Relaxed point defects in GdInO3 (P63cm)

Each is one defect in a periodic cell, named by the atoms that it adds and removes. Nearby atoms may have rearranged, and its site needn't be the most stable one. Unless it was free, the lattice is the bulk crystal's, which may come from another functional.

One interstitial Li atom (Gd18In18LiO54, net moment 42.1 μB), relaxed in r2SCAN with the lattice free:
91
Lattice="-9.5229 -5.498 0 9.5229 -5.498 0 0 0 12.4487" pbc="T T T"
Gd 3.155 -9.156 0.44
Gd 0.01 -7.341 0.44
Gd 6.344 -7.315 0.44
Gd 0.01 -3.659 0.44
Gd 6.344 -3.684 0.44
Gd 3.155 -1.843 0.44
O -0.973 -9.321 1.247
O -4.161 -7.202 1.206
O 2.203 -7.174 1.242
O -7.591 -5.5 1.247
O -1.214 -5.5 1.206
O 5.104 -5.5 1.242
O -4.161 -3.798 1.206
O 2.203 -3.825 1.242
O -0.973 -1.678 1.247
O 3.156 -9.162 3.024
O 0.005 -7.343 3.024
O 6.348 -7.319 3.024
O 0.005 -3.656 3.024
O 6.348 -3.68 3.024
O 3.156 -1.837 3.024
In -4.257 -7.366 3.295
In -1.023 -5.5 3.295
In -4.257 -3.633 3.295
In -1.062 -9.166 3.36
In 2.113 -7.33 3.361
In -7.413 -5.5 3.36
In 5.283 -5.5 3.361
In 2.113 -3.669 3.361
In -1.062 -1.833 3.36
O -3.179 -5.5 3.558
O 3.17 -5.5 3.741
O -0.005 -0.002 3.757
O -4.317 -7.47 5.394
O -0.903 -5.5 5.394
O -4.317 -3.529 5.394
O -1.17 -8.98 5.462
O 2.02 -7.491 5.463
O -7.197 -5.5 5.462
O 5.469 -5.5 5.463
O 2.02 -3.509 5.463
O -1.17 -2.02 5.462
Gd -3.179 -5.5 5.868
Gd 3.17 -5.5 6.207
Gd -0.005 -0.002 6.21
Gd -3.18 -9.155 6.664
Gd -6.344 -7.328 6.664
Gd -0.013 -7.326 6.664
Gd -6.344 -3.671 6.664
Gd -0.013 -3.673 6.664
Gd -3.18 -1.844 6.664
O 0.969 -9.311 7.45
O 4.151 -7.199 7.454
O -2.282 -7.052 7.507
O -4.972 -5.5 7.507
O 1.208 -5.5 7.454
O 7.571 -5.5 7.45
O -2.282 -3.947 7.507
O 4.151 -3.801 7.454
O 0.969 -1.688 7.45
Li -3.179 -5.5 8.217
O 3.159 -9.167 9.233
O -0.001 -7.343 9.233
O 6.352 -7.324 9.233
O -0.001 -3.656 9.233
O 6.352 -3.675 9.233
O 3.159 -1.832 9.233
In 1.051 -9.169 9.571
In -2.078 -7.406 9.64
In 4.229 -7.334 9.571
In -5.38 -5.5 9.64
In 1.052 -5.5 9.571
In 7.407 -5.5 9.571
In 4.229 -3.665 9.571
In -2.078 -3.594 9.64
In 1.051 -1.83 9.571
O 3.17 -5.5 9.915
O -0.005 -0.002 9.934
O -3.179 -5.5 9.985
O 1.142 -9.011 11.664
O -2.024 -7.499 11.702
O 4.315 -7.484 11.656
O -5.488 -5.5 11.702
O 0.879 -5.5 11.656
O 7.225 -5.5 11.664
O -2.024 -3.5 11.702
O 4.315 -3.515 11.656
O 1.142 -1.988 11.664
Gd -3.179 -5.5 12.444
Gd 3.17 -5.5 12.414
Gd -0.005 -0.002 12.43
